Relaxed structures: Hf2CN4

In Hf2CN4, every Hf atom was replaced by Ti or Zr. Each began in the structure of Hf2CN4, and the atoms and the lattice relaxed within its symmetry.

Hf2CN4 (P-3m1), relaxed in PBEsol (our DFT code):
{"group": "P-3m1", "cell": {"a": 3.503, "c": 7.996}, "sites": [["C", "1a", 0, 0, 0], ["Hf", "2d", "1/3", "2/3", 0.3358], ["N", "2c", 0, 0, 0.1541], ["N", "2d", "1/3", "2/3", 0.6056]]}

Hf2CN4 (P-3m1), relaxed in LDA (Quantum ESPRESSO):
{"group": "P-3m1", "cell": {"a": 3.477, "c": 7.937}, "sites": [["C", "1a", 0, 0, 0], ["Hf", "2d", "1/3", "2/3", 0.3352], ["N", "2c", 0, 0, 0.1545], ["N", "2d", "1/3", "2/3", 0.6054]]}

Hf2CN4 (P-3m1), relaxed in r2SCAN+SOC (our DFT code):
{"group": "P-3m1", "cell": {"a": 3.512, "c": 8.038}, "sites": [["C", "1a", 0, 0, 0], ["Hf", "2d", "1/3", "2/3", 0.3358], ["N", "2c", 0, 0, 0.1524], ["N", "2d", "1/3", "2/3", 0.6058]]}

Hf2CN4 (P-3m1), relaxed in r2SCANh+SOC (our DFT code):
{"group": "P-3m1", "cell": {"a": 3.51, "c": 8.028}, "sites": [["C", "1a", 0, 0, 0], ["Hf", "2d", "1/3", "2/3", 0.336], ["N", "2c", 0, 0, 0.1522], ["N", "2d", "1/3", "2/3", 0.6057]]}

Hf2CN4 (P-3m1), relaxed in optB88-vdW (SIESTA):
{"group": "P-3m1", "cell": {"a": 3.527, "c": 8.088}, "sites": [["C", "1a", 0, 0, 0], ["Hf", "2d", "1/3", "2/3", 0.3353], ["N", "2c", 0, 0, 0.1555], ["N", "2d", "1/3", "2/3", 0.6056]]}

Ti2CN4 (P-3m1), relaxed in HSE06 (our DFT code):
{"group": "P-3m1", "cell": {"a": 3.295, "c": 7.732}, "sites": [["C", "1a", 0, 0, 0], ["N", "2c", 0, 0, 0.1576], ["N", "2d", "1/3", "2/3", 0.6025], ["Ti", "2d", "1/3", "2/3", 0.3403]]}

Ti2CN4 (P-3m1), relaxed in PBEsol (our DFT code):
{"group": "P-3m1", "cell": {"a": 3.28, "c": 7.755}, "sites": [["C", "1a", 0, 0, 0], ["N", "2c", 0, 0, 0.1586], ["N", "2d", "1/3", "2/3", 0.6031], ["Ti", "2d", "1/3", "2/3", 0.3388]]}

Ti2CN4 (P-3m1), relaxed in LDA (Quantum ESPRESSO):
{"group": "P-3m1", "cell": {"a": 3.249, "c": 7.704}, "sites": [["C", "1a", 0, 0, 0], ["N", "2c", 0, 0, 0.1589], ["N", "2d", "1/3", "2/3", 0.6028], ["Ti", "2d", "1/3", "2/3", 0.338]]}

Ti2CN4 (P-3m1), relaxed in SCAN+rVV10 (VASP):
{"group": "P-3m1", "cell": {"a": 3.282, "c": 7.798}, "sites": [["C", "1a", 0, 0, 0], ["N", "2c", 0, 0, 0.1568], ["N", "2d", "1/3", "2/3", 0.6032], ["Ti", "2d", "1/3", "2/3", 0.3371]]}

Ti2CN4 (P-3m1), relaxed in r2SCAN+SOC (our DFT code):
{"group": "P-3m1", "cell": {"a": 3.299, "c": 7.786}, "sites": [["C", "1a", 0, 0, 0], ["N", "2c", 0, 0, 0.157], ["N", "2d", "1/3", "2/3", 0.6031], ["Ti", "2d", "1/3", "2/3", 0.3389]]}

Ti2CN4 (P-3m1), relaxed in r2SCANh+SOC (our DFT code):
{"group": "P-3m1", "cell": {"a": 3.293, "c": 7.757}, "sites": [["C", "1a", 0, 0, 0], ["N", "2c", 0, 0, 0.1572], ["N", "2d", "1/3", "2/3", 0.6028], ["Ti", "2d", "1/3", "2/3", 0.3395]]}

Ti2CN4 (P-3m1), relaxed in optB88-vdW (SIESTA):
{"group": "P-3m1", "cell": {"a": 3.31, "c": 7.884}, "sites": [["C", "1a", 0, 0, 0], ["N", "2c", 0, 0, 0.1593], ["N", "2d", "1/3", "2/3", 0.6032], ["Ti", "2d", "1/3", "2/3", 0.3377]]}

Zr2CN4 (P-3m1), relaxed in HSE06 (our DFT code) (doubtful):
{"group": "P-3m1", "cell": {"a": 3.544, "c": 8.017}, "sites": [["C", "1a", 0, 0, 0], ["N", "2c", 0, 0, 0.1523], ["N", "2d", "1/3", "2/3", 0.6057], ["Zr", "2d", "1/3", "2/3", 0.3357]]}

Zr2CN4 (P-3m1), relaxed in PBEsol (our DFT code):
{"group": "P-3m1", "cell": {"a": 3.533, "c": 7.996}, "sites": [["C", "1a", 0, 0, 0], ["N", "2c", 0, 0, 0.154], ["N", "2d", "1/3", "2/3", 0.6056], ["Zr", "2d", "1/3", "2/3", 0.3351]]}

Zr2CN4 (P-3m1), relaxed in LDA (Quantum ESPRESSO):
{"group": "P-3m1", "cell": {"a": 3.506, "c": 7.943}, "sites": [["C", "1a", 0, 0, 0], ["N", "2c", 0, 0, 0.1544], ["N", "2d", "1/3", "2/3", 0.6054], ["Zr", "2d", "1/3", "2/3", 0.3345]]}

Zr2CN4 (P-3m1), relaxed in SCAN+rVV10 (VASP):
{"group": "P-3m1", "cell": {"a": 3.54, "c": 8.044}, "sites": [["C", "1a", 0, 0, 0], ["N", "2c", 0, 0, 0.1523], ["N", "2d", "1/3", "2/3", 0.6058], ["Zr", "2d", "1/3", "2/3", 0.3346]]}

Zr2CN4 (P-3m1), relaxed in r2SCAN+SOC (our DFT code):
{"group": "P-3m1", "cell": {"a": 3.551, "c": 8.052}, "sites": [["C", "1a", 0, 0, 0], ["N", "2c", 0, 0, 0.1521], ["N", "2d", "1/3", "2/3", 0.6058], ["Zr", "2d", "1/3", "2/3", 0.3349]]}

Zr2CN4 (P-3m1), relaxed in r2SCANh+SOC (our DFT code):
{"group": "P-3m1", "cell": {"a": 3.545, "c": 8.038}, "sites": [["C", "1a", 0, 0, 0], ["N", "2c", 0, 0, 0.152], ["N", "2d", "1/3", "2/3", 0.6057], ["Zr", "2d", "1/3", "2/3", 0.3351]]}

Zr2CN4 (P-3m1), relaxed in optB88-vdW (SIESTA):
{"group": "P-3m1", "cell": {"a": 3.565, "c": 8.102}, "sites": [["C", "1a", 0, 0, 0], ["N", "2c", 0, 0, 0.1553], ["N", "2d", "1/3", "2/3", 0.6057], ["Zr", "2d", "1/3", "2/3", 0.3342]]}

Ti2CN4 (P-3m1), held on the lattice of Hf2CN4, relaxed in HSE06 (our DFT code):
{"group": "P-3m1", "cell": {"a": 3.521, "c": 8.023}, "sites": [["C", "1a", 0, 0, 0], ["N", "2c", 0, 0, 0.1541], ["N", "2d", "1/3", "2/3", 0.5985], ["Ti", "2d", "1/3", "2/3", 0.3501]]}

Ti2CN4 (P-3m1), held on the lattice of Hf2CN4, relaxed in PBEsol (our DFT code):
{"group": "P-3m1", "cell": {"a": 3.503, "c": 7.996}, "sites": [["C", "1a", 0, 0, 0], ["N", "2c", 0, 0, 0.1557], ["N", "2d", "1/3", "2/3", 0.601], ["Ti", "2d", "1/3", "2/3", 0.3488]]}

Ti2CN4 (P-3m1), held on the lattice of Hf2CN4, relaxed in r2SCAN (our DFT code):
{"group": "P-3m1", "cell": {"a": 3.515, "c": 8.04}, "sites": [["C", "1a", 0, 0, 0], ["N", "2c", 0, 0, 0.1541], ["N", "2d", "1/3", "2/3", 0.6003], ["Ti", "2d", "1/3", "2/3", 0.3484]]}

Ti2CN4 (P-3m1), held on the lattice of Hf2CN4, relaxed in LDA (Quantum ESPRESSO):
{"group": "P-3m1", "cell": {"a": 3.477, "c": 7.938}, "sites": [["C", "1a", 0, 0, 0], ["N", "2c", 0, 0, 0.1563], ["N", "2d", "1/3", "2/3", 0.6012], ["Ti", "2d", "1/3", "2/3", 0.3482]]}

Ti2CN4 (P-3m1), held on the lattice of Hf2CN4, relaxed in SCAN+rVV10 (VASP):
{"group": "P-3m1", "cell": {"a": 3.483, "c": 8.001}, "sites": [["C", "1a", 0, 0, 0], ["N", "2c", 0, 0, 0.1546], ["N", "2d", "1/3", "2/3", 0.6016], ["Ti", "2d", "1/3", "2/3", 0.3458]]}

Ti2CN4 (P-3m1), held on the lattice of Hf2CN4, relaxed in r2SCAN+SOC (our DFT code):
{"group": "P-3m1", "cell": {"a": 3.512, "c": 8.037}, "sites": [["C", "1a", 0, 0, 0], ["N", "2c", 0, 0, 0.1541], ["N", "2d", "1/3", "2/3", 0.6004], ["Ti", "2d", "1/3", "2/3", 0.3483]]}

Ti2CN4 (P-3m1), held on the lattice of Hf2CN4, relaxed in r2SCANh+SOC (our DFT code):
{"group": "P-3m1", "cell": {"a": 3.51, "c": 8.028}, "sites": [["C", "1a", 0, 0, 0], ["N", "2c", 0, 0, 0.154], ["N", "2d", "1/3", "2/3", 0.5995], ["Ti", "2d", "1/3", "2/3", 0.3488]]}

Ti2CN4 (P-3m1), held on the lattice of Hf2CN4, relaxed in optB88-vdW (SIESTA):
{"group": "P-3m1", "cell": {"a": 3.527, "c": 8.088}, "sites": [["C", "1a", 0, 0, 0], ["N", "2c", 0, 0, 0.1575], ["N", "2d", "1/3", "2/3", 0.6015], ["Ti", "2d", "1/3", "2/3", 0.347]]}
